Relaxed crystal structures

Ba2Y2S5 (I4/mmm), relaxed in r2SCAN:
{"group": "I4/mmm", "cell": {"a": 7.503, "c": 9.708}, "sites": [["Ba", "4c", 0, 0.5, 0], ["Y", "4e", 0, 0, 0.2483], ["S", "2a", 0, 0, 0], ["S", "8f", 0.25, 0.25, 0.25]]}

Ba2Y2S5 (Cmcm), relaxed in r2SCAN:
{"group": "Cmcm", "cell": {"a": 4.073, "b": 14.26, "c": 17.218}, "sites": [["Ba", "4a", 0, 0, 0], ["Ba", "4c", 0, 0.5156, 0.25], ["Y", "8f", 0, 0.2666, 0.1112], ["S", "4c", 0, 0.1797, 0.25], ["S", "8f", 0, 0.3449, 0.5493], ["S", "8f", 0, 0.1126, 0.6475]]}

Ba2Y2S5 (C2/m), relaxed in r2SCAN:
{"group": "C2/m", "cell": {"a": 14.279, "b": 4.073, "c": 17.326, "beta": 89.7}, "sites": [["Y", "2a", 0, 0, 0], ["Y", "4i", 0.4733, 0, 0.2262], ["Y", "2d", 0, 0.5, 0.5], ["S", "4i", 0.0736, 0, 0.1457], ["S", "4i", 0.3807, 0, 0.0479], ["S", "4i", 0.8529, 0, 0.2553], ["S", "4i", 0.5736, 0, 0.3472], ["S", "4i", 0.8742, 0, 0.4686], ["Ba", "4i", 0.7317, 0, 0.1164], ["Ba", "4i", 0.2382, 0, 0.3786]]}

Ba2Y2S5 (Pbam), relaxed in r2SCAN:
{"group": "Pbam", "cell": {"a": 13.84, "b": 17.736, "c": 4.114}, "sites": [["Ba", "2a", 0, 0, 0], ["Ba", "2d", 0, 0.5, 0.5], ["Ba", "4g", 0.2492, 0.3688, 0], ["Y", "4g", 0.4758, 0.2151, 0], ["Y", "4h", 0.2317, 0.1259, 0.5], ["S", "4h", 0.8338, 0.017, 0.5], ["S", "4g", 0.3633, 0.0833, 0], ["S", "4h", 0.3529, 0.258, 0.5], ["S", "4g", 0.109, 0.1658, 0], ["S", "4h", 0.5835, 0.1569, 0.5]]}

Ba2Y2S5 (Pmc21), relaxed in r2SCAN:
{"group": "Pmc2_1", "cell": {"a": 4.127, "b": 38.222, "c": 12.496}, "sites": [["Y", "2a", 0, 0.3182, 0.4215], ["Y", "2b", 0.5, 0.2454, 0.5842], ["Y", "2a", 0, 0.2378, 0.9267], ["Y", "2b", 0.5, 0.317, 0.0466], ["Y", "2a", 0, 0.055, 0.918], ["Y", "2b", 0.5, 0.1312, 0.0773], ["Y", "2a", 0, 0.1365, 0.4314], ["Y", "2b", 0.5, 0.0534, 0.5625], ["Ba", "2b", 0.5, 0.3555, 0.7417], ["Ba", "2a", 0, 0.2226, 0.2534], ["Ba", "2b", 0.5, 0.3912, 0.2254], ["Ba", "2b", 0.5, 0.0332, 0.2411], ["Ba", "2a", 0, 0.1524, 0.7532], ["Ba", "2a", 0, 0.4416, 0.9729], ["Ba", "2a", 0, 0.4339, 0.483], ["Ba", "2b", 0.5, 0.5101, 0.2287], ["S", "2a", 0, 0.3295, 0.1995], ["S", "2b", 0.5, 0.2181, 0.7894], ["S", "2a", 0, 0.295, 0.6233], ["S", "2b", 0.5, 0.2728, 0.3818], ["S", "2a", 0, 0.3081, 0.9043], ["S", "2b", 0.5, 0.2479, 0.0725], ["S", "2b", 0.5, 0.3678, 0.4647], ["S", "2a", 0, 0.2025, 0.5237], ["S", "2b", 0.5, 0.3842, 0.9841], ["S", "2a", 0, 0.173, 0.0188], ["S", "2a", 0, 0.0335, 0.7029], ["S", "2b", 0.5, 0.156, 0.2906], ["S", "2a", 0, 0.0837, 0.1201], ["S", "2b", 0.5, 0.1021, 0.8755], ["S", "2a", 0, 0.0658, 0.4168], ["S", "2b", 0.5, 0.124, 0.5763], ["S", "2b", 0.5, 0.012, 0.9726], ["S", "2a", 0, 0.4497, 0.2293], ["S", "2a", 0, 0.4248, 0.7258], ["S", "2b", 0.5, 0.5052, 0.9797]]}

Ba2Y2S5 (P21/m), relaxed in r2SCAN:
{"group": "P2_1/m", "cell": {"a": 13.645, "b": 4.114, "c": 9.533, "beta": 110.05}, "sites": [["Y", "2e", 0.4231, 0.25, 0.109], ["Y", "2e", 0.1045, 0.75, 0.1668], ["S", "2e", 0.2512, 0.25, 0.2023], ["S", "2e", 0.633, 0.25, 0.0982], ["S", "2e", 0.5011, 0.75, 0.3096], ["S", "2e", 0.9618, 0.25, 0.1337], ["S", "2e", 0.1215, 0.75, 0.4579], ["Ba", "2e", 0.8565, 0.75, 0.2929], ["Ba", "2e", 0.3505, 0.75, 0.4879]]}

Ba2Y2S5 (P21/m), relaxed in r2SCAN:
{"group": "P2_1/m", "cell": {"a": 14.563, "b": 4.127, "c": 32.804, "beta": 91.2}, "sites": [["Y", "2e", 0.1121, 0.25, 0.1556], ["Y", "2e", 0.9076, 0.75, 0.2112], ["Y", "2e", 0.6038, 0.75, 0.0285], ["Y", "2e", 0.6142, 0.25, 0.16], ["Y", "2e", 0.4016, 0.75, 0.2151], ["Y", "2e", 0.11, 0.75, 0.0265], ["Y", "2e", 0.431, 0.25, 0.3471], ["Y", "2e", 0.9344, 0.75, 0.3554], ["Ba", "2e", 0.6883, 0.25, 0.2786], ["Ba", "2e", 0.3463, 0.75, 0.0917], ["Ba", "2e", 0.8425, 0.25, 0.094], ["Ba", "2e", 0.1638, 0.75, 0.2757], ["Ba", "2e", 0.1705, 0.25, 0.4085], ["Ba", "2e", 0.8897, 0.25, 0.4715], ["Ba", "2e", 0.6659, 0.75, 0.4063], ["Ba", "2e", 0.3918, 0.75, 0.4693], ["S", "2e", 0.1741, 0.25, 0.0769], ["S", "2e", 0.8423, 0.75, 0.2865], ["S", "2e", 0.3482, 0.25, 0.2701], ["S", "2e", 0.6665, 0.75, 0.1084], ["S", "2e", 0.4806, 0.25, 0.0469], ["S", "2e", 0.0328, 0.25, 0.2289], ["S", "2e", 0.9889, 0.75, 0.136], ["S", "2e", 0.793, 0.25, 0.1895], ["S", "2e", 0.2261, 0.75, 0.1803], ["S", "2e", 0.7164, 0.25, 0.0076], ["S", "2e", 0.4275, 0.25, 0.1597], ["S", "2e", 0.5878, 0.75, 0.216], ["S", "2e", 0.9234, 0.75, 0.0284], ["S", "2e", 0.5465, 0.75, 0.3287], ["S", "2e", 0.3162, 0.75, 0.3755], ["S", "2e", 0.0252, 0.75, 0.4368], ["S", "2e", 0.7463, 0.75, 0.4996], ["S", "2e", 0.0506, 0.25, 0.3347], ["S", "2e", 0.8171, 0.25, 0.3826], ["S", "2e", 0.5209, 0.25, 0.433]]}

Ba2Y2S5 (P-1), relaxed in r2SCAN:
{"group": "P-1", "cell": {"a": 10.959, "b": 7.128, "c": 7.55, "alpha": 98.32, "beta": 108.97, "gamma": 71.05}, "sites": [["Y", "2i", 0.1991, 0.4087, 0.0042], ["Y", "2i", 0.396, 0.7963, 0.0002], ["Ba", "2i", 0.109, 0.7118, 0.4934], ["Ba", "2i", 0.3083, 0.0995, 0.4872], ["S", "2i", 0.0454, 0.3732, 0.2245], ["S", "2i", 0.2707, 0.7211, 0.2238], ["S", "2i", 0.441, 0.1362, 0.1979], ["S", "2i", 0.6473, 0.544, 0.2027], ["S", "2i", 0.8257, 0.9398, 0.2265]]}

Ba2Y2S5 (C2/m), relaxed in r2SCAN:
{"group": "C2/m", "cell": {"a": 14.666, "b": 4.083, "c": 17.996, "beta": 102.53}, "sites": [["Y", "4i", 0.7604, 0, 0.0955], ["Y", "4i", 0.2832, 0, 0.3006], ["S", "4i", 0.4007, 0, 0.4315], ["S", "4i", 0.6712, 0, 0.3351], ["S", "4i", 0.1663, 0, 0.1516], ["S", "4i", 0.8825, 0, 0.2399], ["S", "4i", 0.3542, 0, 0.0446], ["Ba", "4i", 0.5197, 0, 0.183], ["Ba", "4i", 0.0697, 0, 0.4281]]}

Ba2Y2S5 (C2/m), relaxed in r2SCAN:
{"group": "C2/m", "cell": {"a": 14.566, "b": 4.15, "c": 18.191, "beta": 100.67}, "sites": [["Y", "4i", 0.2829, 0, 0.0937], ["Y", "4i", 0.8624, 0, 0.2948], ["S", "4i", 0.8018, 0, 0.4202], ["S", "4i", 0.4901, 0, 0.3276], ["S", "4i", 0.9043, 0, 0.1486], ["S", "4i", 0.2309, 0, 0.2346], ["S", "4i", 0.6659, 0, 0.0421], ["Ba", "4i", 0.5658, 0, 0.1772], ["Ba", "4i", 0.148, 0, 0.4094]]}

Ba2Y2S5 (P21/m), relaxed in r2SCAN:
{"group": "P2_1/m", "cell": {"a": 14.669, "b": 4.113, "c": 8.306, "beta": 89.38}, "sites": [["Y", "2e", 0.8826, 0.75, 0.0907], ["Y", "2e", 0.4004, 0.75, 0.1224], ["S", "2e", 0.0017, 0.25, 0.1926], ["S", "2e", 0.5842, 0.75, 0.1002], ["S", "2e", 0.7844, 0.25, -0.0408], ["S", "2e", 0.4021, 0.25, 0.3414], ["S", "2e", 0.804, 0.75, 0.3809], ["Ba", "2e", 0.6357, 0.25, 0.3656], ["Ba", "2e", 0.1254, 0.75, 0.3779]]}

Ba2Y2S5 (C2/m), relaxed in r2SCAN:
{"group": "I2/m", "cell": {"a": 14.564, "b": 4.061, "c": 17.149, "beta": 89.93}, "sites": [["Y", "4i", 0.1451, 0, 0.3013], ["Y", "4i", 0.6417, 0, 0.3081], ["S", "4i", 0.7695, 0, 0.8408], ["S", "4i", 0.8284, 0, 0.3018], ["S", "4i", 0.5341, 0, 0.7486], ["S", "4i", 0.0981, 0, 0.9166], ["S", "4i", 0.0966, 0, 0.4461], ["Ba", "4i", 0.4257, 0, 0.9175], ["Ba", "4i", 0.3905, 0, 0.428]]}

Ba2Y2S5 (P21/m), relaxed in r2SCAN:
{"group": "P2_1/m", "cell": {"a": 15.534, "b": 4.112, "c": 8.252, "beta": 108.84}, "sites": [["Y", "2e", 0.8958, 0.75, 0.8243], ["Y", "2e", 0.3917, 0.25, 0.0268], ["S", "2e", 0.0812, 0.75, 0.9421], ["S", "2e", 0.894, 0.25, 0.5999], ["S", "2e", 0.2864, 0.25, 0.2296], ["S", "2e", 0.2963, 0.75, 0.8315], ["S", "2e", 0.5046, 0.75, 0.2133], ["Ba", "2e", 0.1297, 0.25, 0.7043], ["Ba", "2e", 0.358, 0.75, 0.5123]]}

Ba2Y2S5 (P2/m), relaxed in r2SCAN:
{"group": "P2/m", "cell": {"a": 14.897, "b": 4.083, "c": 8.324, "beta": 95.9}, "sites": [["Y", "1a", 0, 0, 0], ["Y", "2n", 0.2176, 0.5, 0.2691], ["Y", "1e", 0.5, 0.5, 0], ["Ba", "1c", 0, 0, 0.5], ["Ba", "1g", 0.5, 0, 0.5], ["Ba", "2n", 0.2477, 0.5, 0.7867], ["S", "2m", 0.2064, 0, 0.4903], ["S", "2n", 0.0042, 0.5, 0.2234], ["S", "2m", 0.1827, 0, 0.0438], ["S", "2n", 0.3908, 0.5, 0.2567], ["S", "2m", 0.4048, 0, 0.8344]]}

Ba2Y2S5 (P2/m), relaxed in r2SCAN:
{"group": "P2/m", "cell": {"a": 14.714, "b": 4.114, "c": 8.336, "beta": 89.96}, "sites": [["Y", "1a", 0, 0, 0], ["Y", "2n", 0.2155, 0.5, 0.7767], ["Y", "1d", 0.5, 0, 0], ["Ba", "1c", 0, 0, 0.5], ["Ba", "1h", 0.5, 0.5, 0.5], ["Ba", "2n", 0.2556, 0.5, 0.2519], ["S", "2m", 0.2087, 0, 0.5556], ["S", "2n", 0.0091, 0.5, 0.7779], ["S", "2m", 0.1824, 0, -0.0053], ["S", "2n", 0.3893, 0.5, 0.8717], ["S", "2m", 0.407, 0, 0.2802]]}

Ba2Y2S5 (P21/m), relaxed in HSE06:
{"group": "P2_1/m", "cell": {"a": 15.505, "b": 4.099, "c": 8.268, "beta": 109.16}, "sites": [["Y", "2e", 0.895, 0.75, 0.824], ["Y", "2e", 0.3919, 0.25, 0.0287], ["S", "2e", 0.0809, 0.75, 0.9423], ["S", "2e", 0.8933, 0.25, 0.5993], ["S", "2e", 0.2879, 0.25, 0.2342], ["S", "2e", 0.2951, 0.75, 0.8338], ["S", "2e", 0.5064, 0.75, 0.2106], ["Ba", "2e", 0.1289, 0.25, 0.7046], ["Ba", "2e", 0.3562, 0.75, 0.5169]]}

Ba2Y2S5 (P21/m), relaxed in HSE06:
{"group": "P2_1/m", "cell": {"a": 14.537, "b": 4.119, "c": 32.73, "beta": 91.06}, "sites": [["Y", "2e", 0.111, 0.25, 0.1556], ["Y", "2e", 0.9062, 0.75, 0.2113], ["Y", "2e", 0.6037, 0.75, 0.0285], ["Y", "2e", 0.6132, 0.25, 0.1599], ["Y", "2e", 0.4003, 0.75, 0.2151], ["Y", "2e", 0.11, 0.75, 0.0264], ["Y", "2e", 0.4304, 0.25, 0.3473], ["Y", "2e", 0.9336, 0.75, 0.3555], ["Ba", "2e", 0.6872, 0.25, 0.2782], ["Ba", "2e", 0.3457, 0.75, 0.0916], ["Ba", "2e", 0.842, 0.25, 0.0941], ["Ba", "2e", 0.1618, 0.75, 0.2752], ["Ba", "2e", 0.1695, 0.25, 0.4084], ["Ba", "2e", 0.8894, 0.25, 0.4716], ["Ba", "2e", 0.6653, 0.75, 0.4063], ["Ba", "2e", 0.3915, 0.75, 0.4691], ["S", "2e", 0.1738, 0.25, 0.0768], ["S", "2e", 0.8404, 0.75, 0.2867], ["S", "2e", 0.3471, 0.25, 0.2702], ["S", "2e", 0.6662, 0.75, 0.1083], ["S", "2e", 0.4804, 0.25, 0.0469], ["S", "2e", 0.0313, 0.25, 0.2289], ["S", "2e", 0.988, 0.75, 0.1362], ["S", "2e", 0.7919, 0.25, 0.1894], ["S", "2e", 0.2249, 0.75, 0.1803], ["S", "2e", 0.7162, 0.25, 0.0076], ["S", "2e", 0.4265, 0.25, 0.1597], ["S", "2e", 0.5865, 0.75, 0.2158], ["S", "2e", 0.9234, 0.75, 0.0285], ["S", "2e", 0.5458, 0.75, 0.329], ["S", "2e", 0.3161, 0.75, 0.376], ["S", "2e", 0.0246, 0.75, 0.4366], ["S", "2e", 0.7465, 0.75, 0.4998], ["S", "2e", 0.0499, 0.25, 0.3346], ["S", "2e", 0.817, 0.25, 0.383], ["S", "2e", 0.5207, 0.25, 0.433]]}

Ba2Y2S5 (Pnma), relaxed in r2SCAN:
{"group": "Pnma", "cell": {"a": 7.248, "b": 19.816, "c": 7.684}, "sites": [["Ba", "8d", 0.4883, 0.1023, 0.0319], ["Y", "4a", 0, 0, 0], ["Y", "4c", 0.9401, 0.25, 0.9245], ["S", "8d", 0.2531, 0.9839, 0.2472], ["S", "8d", 0.0247, 0.1379, 0.0718], ["S", "4c", 0.5767, 0.25, 0.8922]]}

Ba2Y2S5 (P21/m), relaxed in r2SCAN:
{"group": "P2_1/m", "cell": {"a": 14.762, "b": 4.111, "c": 17.955, "beta": 114.21}, "sites": [["Ba", "2e", 0.0706, 0.25, 0.297], ["Ba", "2e", 0.2764, 0.25, 0.1876], ["Ba", "2e", 0.4148, 0.25, 0.6693], ["Ba", "2e", 0.7473, 0.25, 0.1774], ["Y", "2e", 0.0852, 0.25, 0.9546], ["Y", "2e", 0.1282, 0.25, 0.5408], ["Y", "2e", 0.5692, 0.25, 0.9381], ["Y", "2e", 0.6334, 0.25, 0.5606], ["S", "2e", 0.0457, 0.25, 0.094], ["S", "2e", 0.0964, 0.25, 0.8093], ["S", "2e", 0.2764, 0.25, 0.4819], ["S", "2e", 0.391, 0.25, 0.9496], ["S", "2e", 0.4742, 0.25, 0.4018], ["S", "2e", 0.4878, 0.25, 0.1763], ["S", "2e", 0.7648, 0.25, 0.3552], ["S", "2e", 0.7678, 0.25, 0.9681], ["S", "2e", 0.7723, 0.25, 0.7112], ["S", "2e", 0.961, 0.25, 0.5689]]}

Sr2Y2S5 (P21/m), relaxed in r2SCAN:
{"group": "P2_1/m", "cell": {"a": 14.598, "b": 4.024, "c": 17.209, "beta": 114.2}, "sites": [["Sr", "2e", 0.0751, 0.25, 0.2976], ["Sr", "2e", 0.272, 0.25, 0.1869], ["Sr", "2e", 0.4154, 0.25, 0.6712], ["Sr", "2e", 0.7579, 0.25, 0.1745], ["Y", "2e", 0.0834, 0.25, 0.9524], ["Y", "2e", 0.1312, 0.25, 0.5477], ["Y", "2e", 0.5712, 0.25, 0.9368], ["Y", "2e", 0.6326, 0.25, 0.562], ["S", "2e", 0.0495, 0.25, 0.0989], ["S", "2e", 0.0913, 0.25, 0.7997], ["S", "2e", 0.2782, 0.25, 0.4852], ["S", "2e", 0.3865, 0.25, 0.9411], ["S", "2e", 0.4748, 0.25, 0.3964], ["S", "2e", 0.4764, 0.25, 0.1806], ["S", "2e", 0.7544, 0.25, 0.3433], ["S", "2e", 0.7698, 0.25, 0.967], ["S", "2e", 0.7782, 0.25, 0.7166], ["S", "2e", 0.9566, 0.25, 0.5693]]}

Sr2Y2S5 (P21/m), relaxed in r2SCAN:
{"group": "P2_1/m", "cell": {"a": 14.649, "b": 4.026, "c": 7.858, "beta": 90.67}, "sites": [["Y", "2e", 0.8794, 0.75, 0.0867], ["Y", "2e", 0.4018, 0.75, 0.1285], ["S", "2e", -0.0013, 0.25, 0.2124], ["S", "2e", 0.5875, 0.75, 0.1082], ["S", "2e", 0.7874, 0.25, -0.0717], ["S", "2e", 0.4131, 0.25, 0.3573], ["S", "2e", 0.7959, 0.75, 0.387], ["Sr", "2e", 0.6331, 0.25, 0.3726], ["Sr", "2e", 0.117, 0.75, 0.4007]]}
